Relaxed point defects in MgCd2Se2S (Cmc21)

Each is one defect in a periodic cell, named by the atoms that it adds and removes. Nearby atoms may have rearranged, and its site needn't be the most stable one. Unless it was free, the lattice is the bulk crystal's, which may come from another functional.

Cd in place of one S atom (Cd17Mg8S7Se16, charge -1, atomic moments summing to 0.5 μB), relaxed in r2SCAN+rVV10:
48
Lattice="0 -7.286 6.8435 0 -7.286 -6.8435 12.6791 0 0" pbc="T T T"
Cd 0.175 -6.226 -5.494
S 6.33 -9.853 -4.366
Se 1.896 -9.38 -4.251
Se 10.77 -9.396 -4.24
Se 8.454 -5.959 -4.243
Se 4.246 -5.944 -4.231
Cd 4.306 -8.482 -3.571
Cd 8.359 -8.492 -3.573
Mg 6.356 -4.762 -3.446
Cd 11.058 -5.339 -3.299
Cd 1.669 -5.331 -3.174
Mg 12.676 -7.931 -3.101
Se 2.153 -12.115 -1.147
Se 10.543 -12.134 -1.092
S 6.342 -4.741 -0.992
S 6.335 -12.048 -0.919
Se 4.298 -8.557 -0.894
Se 8.362 -8.552 -0.896
Se 4.313 -1.228 -0.859
Se 8.35 -1.241 -0.856
S 12.673 -8.351 -0.686
Se 10.63 -4.831 -0.614
Se 2.058 -4.806 -0.519
Cd 2.063 -9.72 -0.053
Cd 10.595 -9.711 -0.055
Cd 4.353 -6.047 -0.104
Cd 8.348 -6.035 -0.111
Cd 1.996 -2.181 -0.054
Cd 4.266 -13.28 -0.025
Cd 8.396 -13.293 -0.034
Mg 6.333 -9.806 0.03
Mg 6.328 -2.537 0.034
Cd 10.648 -2.245 -0.042
Mg 12.667 -6.095 0.25
S 6.338 -9.793 2.468
Se 4.345 -6.105 2.549
Se 8.345 -6.09 2.545
Se 2.066 -9.996 2.57
Se 10.593 -9.993 2.565
S 12.671 -6.179 2.737
Cd 2.179 -4.678 3.029
Mg 12.668 -8.666 3.133
Cd 10.495 -4.678 3.094
Cd 4.21 -8.649 3.323
Cd 8.458 -8.634 3.327
Mg 6.338 -4.803 3.487
Mg 0.007 -6.198 5.433
S 12.649 -8.612 5.551

Cd in place of one Se atom (Cd17Mg8S8Se15, charge +4), relaxed in r2SCAN+rVV10:
48
Lattice="0 -7.286 6.8435 0 -7.286 -6.8435 12.6791 0 0" pbc="T T T"
Se 2.04 -9.83 -4.409
S 6.392 -9.81 -4.433
Se 8.384 -5.965 -4.424
Se 10.607 -9.633 -4.348
S 12.616 -6.225 -4.329
Se 4.342 -6.106 -4.156
Cd 2.039 -4.969 -4.063
Cd 4.37 -8.662 -3.566
Cd 8.377 -8.447 -3.577
Cd 10.596 -4.806 -3.647
Mg 6.393 -4.703 -3.494
Mg 12.628 -8.466 -3.439
S 6.366 -12.059 -1.104
Se 10.606 -12.233 -1.022
S 0.014 -8.51 -1.012
Se 10.801 -4.812 -0.992
S 6.365 -4.683 -1.05
Se 8.356 -1.281 -1.025
Se 4.207 -8.74 -0.919
Se 8.354 -8.44 -0.945
Se 4.41 -1.187 -0.948
Se 2.079 -12.241 -0.363
Cd 10.53 -9.766 -0.276
Cd 8.479 -5.876 -0.291
Cd 8.365 -13.367 -0.218
Cd 4.95 -6.443 -0.169
Mg 6.407 -9.864 -0.093
Cd 10.542 -2.342 -0.103
Cd 2.073 -1.612 -0.118
Cd 4.558 -13.311 0.049
Mg 6.399 -2.499 0.011
Mg 12.485 -13.433 0.096
Cd 1.948 -9.587 0.151
Mg 11.827 -6.698 0.231
Cd 2.062 -4.9 1.183
S 6.341 -9.79 2.336
Se 10.687 -9.577 2.375
S 0.111 -6.077 2.402
Se 8.373 -6.053 2.356
Se 4.165 -5.972 2.413
Se 2.043 -9.668 2.776
Cd 4.371 -8.58 3.244
Cd 8.396 -8.557 3.188
Cd 10.518 -4.829 3.218
Mg 6.407 -4.746 3.318
Mg 12.642 -8.392 3.438
Cd 2.04 -4.928 4.007
S 12.566 -8.314 5.855

Cd in place of one Se atom (Cd17Mg8S8Se15, charge -2), relaxed in r2SCAN+rVV10:
48
Lattice="0 -7.286 6.8435 0 -7.286 -6.8435 12.6791 0 0" pbc="T T T"
S 12.623 -6.134 -4.541
Se 4.322 -6.034 -4.536
Se 10.698 -9.608 -4.363
Se 8.392 -6.037 -4.296
Se 2.069 -9.611 -4.156
Cd 1.977 -4.74 -3.708
Cd 4.381 -8.465 -3.589
Cd 8.399 -8.577 -3.548
Cd 10.662 -4.889 -3.548
Mg 0.039 -8.279 -3.422
Mg 6.279 -4.856 -3.39
Cd 2.617 -4.621 -1.168
S 6.399 -12.141 -0.952
S 0.072 -8.085 -0.996
S 6.339 -4.869 -0.965
Se 2.1 -12.184 -0.876
Se 10.645 -12.007 -0.917
Se 4.52 -8.644 -0.949
Se 8.4 -8.591 -0.885
Se 10.654 -4.913 -0.9
Se 8.215 -1.254 -0.887
Se 3.948 -1.668 -0.765
Cd 2.118 -9.547 -0.43
Cd 4.335 -13.617 -0.328
Cd 8.39 -6.035 -0.17
Cd 10.511 -2.366 -0.21
Cd 8.476 -13.305 -0.101
Mg 12.657 -13.345 -0.106
Cd 10.778 -9.457 -0.142
Mg 0.279 -5.767 0.032
Mg 6.191 -2.644 -0.041
Mg 6.408 -9.947 0.064
Cd 4.12 -6.243 0.245
Cd 1.021 -2.887 0.165
Se 1.995 -9.487 2.211
S 0.047 -6.11 2.446
S 6.381 -2.574 2.413
S 6.339 -9.882 2.499
Se 10.629 -9.639 2.507
Se 8.447 -6.02 2.508
Se 4.422 -6.201 2.918
Cd 8.35 -8.541 3.306
Cd 2.131 -4.895 3.307
Cd 10.701 -4.851 3.272
Mg 0.019 -8.37 3.351
Cd 4.207 -8.798 3.474
Mg 6.427 -4.767 3.467
S 12.437 -8.226 5.751

Cd in place of one Se atom (Cd17Mg8S8Se15, charge +3, atomic moments summing to 0.5 μB), relaxed in r2SCAN+rVV10:
48
Lattice="0 -7.286 6.8435 0 -7.286 -6.8435 12.6791 0 0" pbc="T T T"
S 6.371 -9.814 -4.419
S 12.63 -6.216 -4.357
Se 8.376 -5.986 -4.388
Se 2.035 -9.806 -4.33
Se 10.62 -9.649 -4.326
Se 4.342 -6.088 -4.198
Cd 2.047 -4.941 -4.084
Cd 4.342 -8.639 -3.558
Cd 8.373 -8.482 -3.566
Cd 10.604 -4.83 -3.64
Mg 6.382 -4.708 -3.473
Mg 12.645 -8.451 -3.433
S 6.345 -12.043 -1.055
Se 10.625 -12.242 -0.976
S 0.006 -8.495 -1.004
Se 10.703 -4.82 -0.98
S 6.355 -4.702 -1.03
Se 8.356 -1.262 -0.989
S 12.61 -1.093 -0.989
Se 4.227 -8.647 -0.908
Se 8.364 -8.49 -0.932
Se 4.374 -1.235 -0.924
Se 2.067 -12.22 -0.491
Cd 8.359 -13.339 -0.186
Cd 10.56 -9.756 -0.226
Cd 8.427 -5.95 -0.231
Mg 6.376 -9.83 -0.061
Cd 4.687 -6.258 -0.141
Cd 10.555 -2.337 -0.091
Cd 2.061 -1.945 -0.128
Cd 4.476 -13.33 -0.007
Mg 6.392 -2.508 0.014
Mg 12.555 -13.475 0.055
Cd 1.983 -9.603 0.085
Mg 12.034 -6.554 0.168
Cd 2.096 -4.873 0.86
S 6.345 -9.789 2.369
Se 10.682 -9.599 2.424
S 0.13 -6.076 2.419
Se 8.387 -6.033 2.418
Se 4.196 -5.964 2.505
Se 2.054 -9.646 2.719
Cd 8.399 -8.546 3.215
Cd 10.585 -4.863 3.25
Cd 4.376 -8.548 3.267
Mg 12.652 -8.372 3.427
Mg 6.395 -4.749 3.362
Cd 2.069 -4.903 3.838

Cd in place of one Se atom (Cd17Mg8S8Se15, charge -1, atomic moments summing to 0.5 μB), relaxed in r2SCAN+rVV10:
48
Lattice="0 -7.286 6.8435 0 -7.286 -6.8435 12.6791 0 0" pbc="T T T"
S 12.677 -6.155 -4.471
Se 4.417 -6.084 -4.518
Se 10.72 -9.643 -4.364
Se 8.431 -6.049 -4.349
Se 2.053 -9.592 -4.059
Cd 2.132 -4.958 -3.684
Cd 8.411 -8.584 -3.586
Cd 4.41 -8.52 -3.572
Cd 10.677 -4.883 -3.581
Mg 6.367 -4.813 -3.458
Mg 0.004 -8.293 -3.333
Cd 2.544 -4.408 -1.07
S 6.301 -12.13 -1.012
S 6.49 -4.802 -1.032
Se 2.09 -12.195 -0.853
Se 10.661 -12.037 -0.896
Se 4.421 -8.599 -0.928
Se 8.382 -8.608 -0.926
S 0.062 -8.106 -0.91
Se 10.637 -4.865 -0.93
Se 8.183 -1.193 -0.92
Se 3.959 -1.649 -0.837
Cd 4.292 -13.626 -0.313
Cd 2.069 -9.584 -0.265
Cd 8.417 -13.24 -0.155
Cd 10.434 -2.318 -0.214
Mg 12.663 -13.386 -0.053
Cd 10.74 -9.494 -0.123
Cd 4.404 -6.085 -0.099
Cd 8.455 -6.087 -0.141
Mg 6.195 -2.592 -0.064
Mg 6.36 -9.919 0.004
Mg 0.144 -5.788 0.063
Cd 0.88 -2.903 0.413
S 6.337 -9.852 2.437
Se 2.011 -9.659 2.38
S 6.388 -2.583 2.386
Se 10.641 -9.635 2.52
S 0.054 -6.162 2.48
Se 8.436 -6.021 2.514
Se 4.344 -6.131 2.614
Cd 8.354 -8.55 3.279
Cd 2.102 -4.891 3.339
Cd 10.701 -4.883 3.298
Cd 4.253 -8.671 3.397
Mg 0.035 -8.418 3.416
Mg 6.363 -4.798 3.401
S 12.465 -8.282 5.825

One interstitial Cd atom (Cd33Mg16S16Se32, charge +2), relaxed in r2SCAN+rVV10:
97
Lattice="0 -14.572 0 -12.6791 -7.286 0 0 -7.286 -13.687" pbc="T T T"
Mg -6.338 -24.462 -13.659
Mg -6.339 -17.156 -13.661
S -12.649 -20.781 -11.278
S -0.027 -6.21 -11.278
Se -10.662 -24.254 -11.165
Se -8.391 -20.647 -11.178
Se -4.286 -20.647 -11.178
S -6.337 -17.147 -11.213
S -6.338 -9.857 -11.232
Se -2.014 -9.683 -11.165
Se -10.619 -16.976 -11.134
Se -2.056 -16.978 -11.135
Se -8.372 -13.331 -11.128
Se -4.305 -13.332 -11.129
Cd -10.676 -12.218 -10.49
Cd -2.002 -12.219 -10.49
Cd -8.383 -23.167 -10.408
Cd -10.638 -19.513 -10.394
Cd -2.038 -19.514 -10.394
Cd -8.356 -15.86 -10.394
Cd -4.318 -15.86 -10.393
Cd -4.292 -8.595 -10.408
Mg -6.338 -19.419 -10.327
Mg -12.662 -15.708 -10.273
Mg -0.014 -15.708 -10.273
Mg -6.338 -12.069 -10.25
S -6.338 -19.558 -7.895
Se -8.381 -23.216 -7.755
S -12.624 -15.689 -7.832
S -0.052 -15.688 -7.832
Se -10.81 -12.139 -7.819
S -6.338 -12.116 -7.778
Se -1.868 -12.141 -7.82
Se -4.294 -8.644 -7.755
Se -10.602 -19.479 -7.742
Se -2.073 -19.48 -7.741
Se -8.278 -15.815 -7.663
Se -4.395 -15.814 -7.663
Cd -8.593 -13.16 -7.127
Cd -4.084 -13.16 -7.124
Cd -10.687 -24.207 -6.978
Cd -8.411 -20.71 -6.965
Cd -4.264 -20.711 -6.965
Cd -10.608 -16.959 -6.956
Cd -2.066 -16.96 -6.956
Cd -1.989 -9.637 -6.979
Mg -6.335 -17.409 -6.948
Mg -12.612 -20.765 -6.839
Mg -6.338 -9.845 -6.825
Mg -0.064 -6.194 -6.839
Cd -6.341 -14.676 -5.75
S -6.337 -17.057 -4.464
S -12.677 -20.797 -4.411
S -12.678 -13.512 -4.411
Se -8.343 -13.375 -4.371
Se -4.336 -13.374 -4.371
S -6.338 -9.835 -4.398
Se -8.367 -20.603 -4.32
Se -10.695 -17.014 -4.317
Se -1.98 -17.015 -4.317
Se -10.6 -9.685 -4.336
Se -2.076 -9.686 -4.337
Se -4.31 -6.03 -4.321
Cd -10.645 -19.538 -3.519
Cd -10.721 -12.178 -3.545
Cd -1.957 -12.179 -3.546
Cd -8.35 -8.549 -3.518
Cd -4.326 -8.548 -3.519
Cd -2.03 -4.968 -3.519
Mg -12.64 -23.02 -3.41
Mg -6.338 -19.359 -3.416
Cd -8.501 -15.931 -3.436
Cd -4.174 -15.931 -3.438
Mg -6.339 -12.022 -3.382
Mg -0.036 -8.449 -3.411
S -6.34 -12.093 -0.974
S -12.661 -8.468 -0.988
S -0.017 -8.469 -0.988
S -6.339 -4.806 -0.989
Se -10.646 -19.538 -0.88
Se -10.627 -12.243 -0.924
Se -2.051 -12.245 -0.924
Se -8.361 -8.597 -0.874
Se -4.316 -8.597 -0.875
Se -2.032 -4.966 -0.88
Se -8.373 -15.899 -0.847
Se -4.304 -15.899 -0.848
Cd -10.671 -17.01 -0.119
Cd -8.374 -13.358 -0.126
Cd -4.306 -13.358 -0.126
Cd -10.624 -9.715 -0.106
Cd -2.054 -9.717 -0.107
Cd -8.372 -6.071 -0.108
Cd -4.307 -6.071 -0.109
Cd -2.007 -2.439 -0.119
Mg -12.663 -13.521 -0.024
Mg -0.015 -13.521 -0.024

One interstitial Mg atom (Cd32Mg17S16Se32, charge +2), relaxed in r2SCAN+rVV10:
97
Lattice="0 -14.572 0 -12.6791 -7.286 0 0 -7.286 -13.687" pbc="T T T"
Mg -6.34 -24.411 -13.642
Mg -6.34 -17.1 -13.637
S -12.65 -20.734 -11.267
S -0.03 -6.162 -11.267
Se -10.664 -24.202 -11.155
Se -8.39 -20.599 -11.161
Se -4.291 -20.597 -11.16
S -6.34 -17.103 -11.185
S -6.34 -9.804 -11.213
Se -2.017 -9.631 -11.154
Se -10.613 -16.927 -11.116
Se -2.067 -16.928 -11.116
Se -8.375 -13.286 -11.11
Se -4.306 -13.285 -11.11
Cd -10.68 -12.165 -10.484
Cd -1.999 -12.165 -10.483
Cd -8.388 -23.117 -10.389
Cd -10.639 -19.464 -10.384
Cd -2.041 -19.465 -10.383
Cd -8.354 -15.809 -10.359
Cd -4.325 -15.808 -10.359
Cd -4.292 -8.544 -10.389
Mg -6.341 -19.373 -10.304
Mg -12.662 -15.663 -10.264
Mg -0.018 -15.663 -10.264
Mg -6.34 -12.02 -10.232
S -6.34 -19.566 -7.878
S -12.623 -15.666 -7.821
S -0.058 -15.666 -7.821
Se -10.82 -12.115 -7.81
S -6.34 -12.105 -7.758
Se -1.86 -12.115 -7.809
Se -8.388 -23.199 -7.738
Se -10.602 -19.455 -7.728
Se -2.078 -19.456 -7.727
Se -4.293 -8.626 -7.738
Se -8.249 -15.781 -7.615
Se -4.431 -15.778 -7.615
Cd -8.599 -13.135 -7.139
Cd -4.081 -13.132 -7.137
Cd -10.695 -24.182 -6.954
Mg -6.339 -17.418 -6.954
Cd -10.603 -16.934 -6.954
Cd -2.078 -16.934 -6.953
Cd -1.985 -9.61 -6.953
Cd -8.425 -20.698 -6.932
Cd -4.256 -20.698 -6.931
Mg -12.611 -20.746 -6.82
Mg -6.341 -9.828 -6.813
Mg -0.069 -6.174 -6.821
Mg -6.339 -14.724 -5.692
S -6.338 -16.974 -4.485
S -12.662 -13.496 -4.393
S -0.017 -13.496 -4.392
Se -8.29 -13.394 -4.408
Se -4.391 -13.391 -4.407
S -6.34 -9.803 -4.384
Se -8.37 -20.564 -4.293
Se -10.71 -16.999 -4.315
Se -1.97 -17 -4.315
Se -10.594 -9.684 -4.314
Se -2.086 -9.684 -4.314
Se -4.31 -5.992 -4.293
Cd -10.656 -12.199 -3.552
Cd -2.023 -12.199 -3.551
Cd -10.668 -19.522 -3.5
Cd -8.355 -8.523 -3.497
Cd -4.325 -8.523 -3.497
Cd -2.011 -4.951 -3.5
Mg -12.631 -23.006 -3.394
Mg -6.339 -19.298 -3.417
Cd -8.523 -15.924 -3.415
Cd -4.154 -15.921 -3.414
Mg -6.341 -11.996 -3.378
Mg -0.048 -8.434 -3.394
S -6.341 -12.038 -0.968
S -12.655 -8.418 -0.969
S -0.025 -8.418 -0.969
S -6.34 -4.748 -0.987
Se -10.645 -19.487 -0.862
Se -10.624 -12.194 -0.923
Se -2.056 -12.194 -0.922
Se -8.358 -8.542 -0.857
Se -4.322 -8.542 -0.856
Se -2.034 -4.915 -0.862
Se -8.374 -15.845 -0.827
Se -4.305 -15.843 -0.826
Cd -10.677 -16.959 -0.106
Cd -8.376 -13.297 -0.104
Cd -4.305 -13.295 -0.104
Cd -10.618 -9.667 -0.093
Cd -2.062 -9.667 -0.092
Cd -8.369 -6.017 -0.094
Cd -4.311 -6.016 -0.094
Cd -2.003 -2.387 -0.105
Mg -12.661 -13.467 -0.014
Mg -0.019 -13.467 -0.014

One Mg vacancy (Cd32Mg15S16Se32, charge -2), relaxed in r2SCAN+rVV10:
95
Lattice="0 -14.572 0 -12.6791 -7.286 0 0 -7.286 -13.687" pbc="T T T"
S -6.35 -17.107 -11.255
S -0.002 -13.473 -11.264
S -6.331 -9.82 -11.254
S 0 -6.196 -11.336
Se -10.641 -24.258 -11.176
Se -8.37 -20.599 -11.166
Se -4.304 -20.583 -11.176
Se -10.662 -16.953 -11.185
Se -2.04 -16.977 -11.186
Se -8.378 -13.299 -11.175
Se -4.312 -13.313 -11.167
Se -2.019 -9.668 -11.186
Cd -8.39 -23.14 -10.419
Cd -10.647 -19.469 -10.425
Cd -1.948 -19.545 -10.449
Cd -4.287 -15.857 -10.424
Cd -8.403 -15.827 -10.43
Cd -10.731 -12.259 -10.449
Cd -2.035 -12.183 -10.426
Cd -4.276 -8.539 -10.431
Mg -6.329 -19.34 -10.278
Mg -0.005 -15.717 -10.303
Mg -6.353 -12.055 -10.278
Mg -0.001 -8.328 -10.295
S -0.003 -15.695 -7.854
Se -8.367 -23.131 -7.753
Se -10.649 -19.493 -7.765
Se -2.041 -19.488 -7.75
S -6.345 -19.342 -7.829
Se -8.375 -15.85 -7.755
Se -4.314 -15.846 -7.757
Se -2.032 -12.208 -7.765
S -6.338 -12.056 -7.83
Se -4.307 -8.564 -7.755
S -0.001 -8.419 -7.829
Se -10.64 -12.202 -7.749
Cd -10.644 -24.25 -6.98
Cd -8.388 -20.604 -6.959
Cd -4.296 -20.605 -6.97
Cd -10.647 -16.966 -6.964
Cd -2.04 -16.965 -6.98
Cd -8.386 -13.319 -6.969
Cd -4.294 -13.32 -6.963
Cd -2.035 -9.681 -6.964
Mg -0.001 -6.179 -6.861
Mg -6.343 -17.11 -6.846
Mg -0.001 -13.469 -6.847
Mg -6.339 -9.825 -6.846
S -6.337 -17.107 -4.406
S 0.001 -13.456 -4.43
S -6.345 -9.822 -4.406
S -0.001 -6.183 -4.411
Se -8.393 -20.596 -4.316
Se -10.648 -16.98 -4.317
Se -2.03 -16.951 -4.331
Se -8.373 -13.32 -4.311
Se -4.291 -13.311 -4.321
Se -10.651 -9.666 -4.331
Se -2.036 -9.699 -4.317
Se -4.309 -6.033 -4.313
Cd -8.389 -15.857 -3.526
Cd -4.294 -15.838 -3.514
Cd -10.649 -12.191 -3.532
Cd -8.387 -8.553 -3.513
Cd -4.293 -8.571 -3.53
Cd -2.033 -4.905 -3.533
Cd -10.668 -19.504 -3.392
Mg -6.353 -19.342 -3.417
Mg 0 -15.667 -3.371
Cd -2.015 -12.223 -3.397
Mg -6.328 -12.057 -3.418
Mg -0.002 -8.419 -3.416
S -6.327 -12.067 -0.984
S -0.006 -8.438 -0.984
S -12.677 -8.292 -0.995
S -6.354 -4.784 -0.983
Se -8.392 -15.859 -0.88
Se -4.307 -15.846 -0.874
Se -10.65 -12.189 -0.884
Se -8.376 -8.556 -0.874
Se -4.287 -8.579 -0.882
Se -2.036 -4.9 -0.885
Se -10.855 -19.624 -0.801
Se -1.83 -12.348 -0.806
Cd -10.66 -17.107 -0.179
Cd -4.181 -13.257 -0.179
Cd -2.025 -9.842 -0.191
Cd -10.745 -9.588 -0.185
Cd -8.504 -5.968 -0.178
Cd -1.934 -2.298 -0.187
Cd -8.38 -13.319 -0.143
Cd -4.302 -6.038 -0.145
Mg -6.338 -17.118 -0.015
Mg -6.345 -9.83 -0.016
Mg -0.006 -6.205 -0.025

One Cd vacancy (Cd31Mg16S16Se32, charge -2), relaxed in r2SCAN+rVV10:
95
Lattice="0 -14.572 0 -12.6791 -7.286 0 0 -7.286 -13.687" pbc="T T T"
Mg -6.376 -24.395 -13.67
Cd -10.672 -24.267 -13.658
Mg -12.668 -28.03 -13.625
Cd -8.409 -13.295 -13.629
S -6.368 -17.084 -11.252
S -0.01 -13.466 -11.252
S -12.595 -13.418 -11.258
Se -8.378 -20.611 -11.158
Se -10.631 -16.936 -11.151
S -6.367 -9.802 -11.239
Se -10.686 -24.468 -11.074
Se -4.303 -20.564 -11.142
Se -2.046 -16.949 -11.149
Se -4.342 -13.287 -11.145
Se -8.591 -13.173 -11.059
Se -2.034 -9.657 -11.141
Cd -8.536 -23.193 -10.452
Cd -10.644 -19.467 -10.419
Cd -1.915 -19.533 -10.446
Cd -4.314 -15.833 -10.411
Cd -8.367 -15.666 -10.44
Cd -2.049 -12.196 -10.401
Cd -4.327 -8.538 -10.414
Mg -12.596 -23.028 -10.314
Mg -6.358 -19.316 -10.278
Mg -12.659 -15.584 -10.309
Mg -6.467 -12.073 -10.298
Se -10.699 -12.21 -7.992
S 0.001 -15.687 -7.85
Se -8.405 -23.125 -7.764
Se -10.667 -19.471 -7.754
Se -2.047 -19.491 -7.758
S -6.356 -19.322 -7.832
Se -8.371 -15.816 -7.753
S -6.382 -12.051 -7.834
S -0.016 -8.384 -7.844
Se -4.319 -15.838 -7.742
Se -2.056 -12.196 -7.734
Se -4.33 -8.554 -7.743
Cd -10.661 -24.373 -7.045
Cd -8.399 -20.61 -6.998
Cd -4.307 -20.588 -6.988
Cd -2.03 -16.962 -7.01
Cd -10.641 -16.923 -7.016
Cd -4.352 -13.299 -6.99
Cd -8.542 -13.24 -7.042
Cd -2.039 -9.648 -6.996
Mg -6.368 -17.088 -6.851
Mg -0.01 -13.472 -6.865
Mg -12.609 -13.402 -6.893
Mg -6.383 -9.819 -6.869
S -6.357 -17.101 -4.403
Se -10.662 -16.95 -4.353
S -0.015 -13.457 -4.423
S -6.359 -9.808 -4.415
S -0.013 -6.171 -4.424
Se -8.383 -20.588 -4.342
Se -2.048 -16.947 -4.334
Se -8.386 -13.304 -4.347
Se -4.326 -13.304 -4.322
Se -10.661 -9.654 -4.349
Se -2.048 -9.657 -4.329
Se -4.328 -6.012 -4.318
Cd -10.651 -12.182 -3.573
Cd -2.048 -12.19 -3.551
Cd -2.043 -4.909 -3.553
Cd -10.652 -19.475 -3.534
Cd -8.405 -15.824 -3.547
Cd -4.317 -15.836 -3.541
Cd -8.406 -8.542 -3.541
Cd -4.32 -8.546 -3.546
Mg -6.368 -19.328 -3.405
Mg -0.006 -15.686 -3.43
Mg -6.368 -12.041 -3.429
Mg -0.003 -8.397 -3.429
S -6.353 -12.047 -0.986
S -0.001 -8.415 -0.993
S -6.376 -4.767 -0.973
S -0.012 -1.113 -0.995
Se -10.649 -19.484 -0.919
Se -8.412 -15.85 -0.897
Se -4.324 -15.844 -0.885
Se -10.663 -12.187 -0.908
Se -2.041 -12.205 -0.904
Se -4.312 -8.553 -0.892
Se -8.385 -8.525 -0.892
Se -2.05 -4.911 -0.894
Cd -8.399 -13.32 -0.12
Cd -4.308 -13.306 -0.1
Cd -10.65 -9.653 -0.104
Cd -2.032 -9.677 -0.103
Cd -4.335 -6.015 -0.107
Cd -2.038 -2.372 -0.103
Mg -6.365 -9.811 0
Mg -0.007 -6.19 -0.003
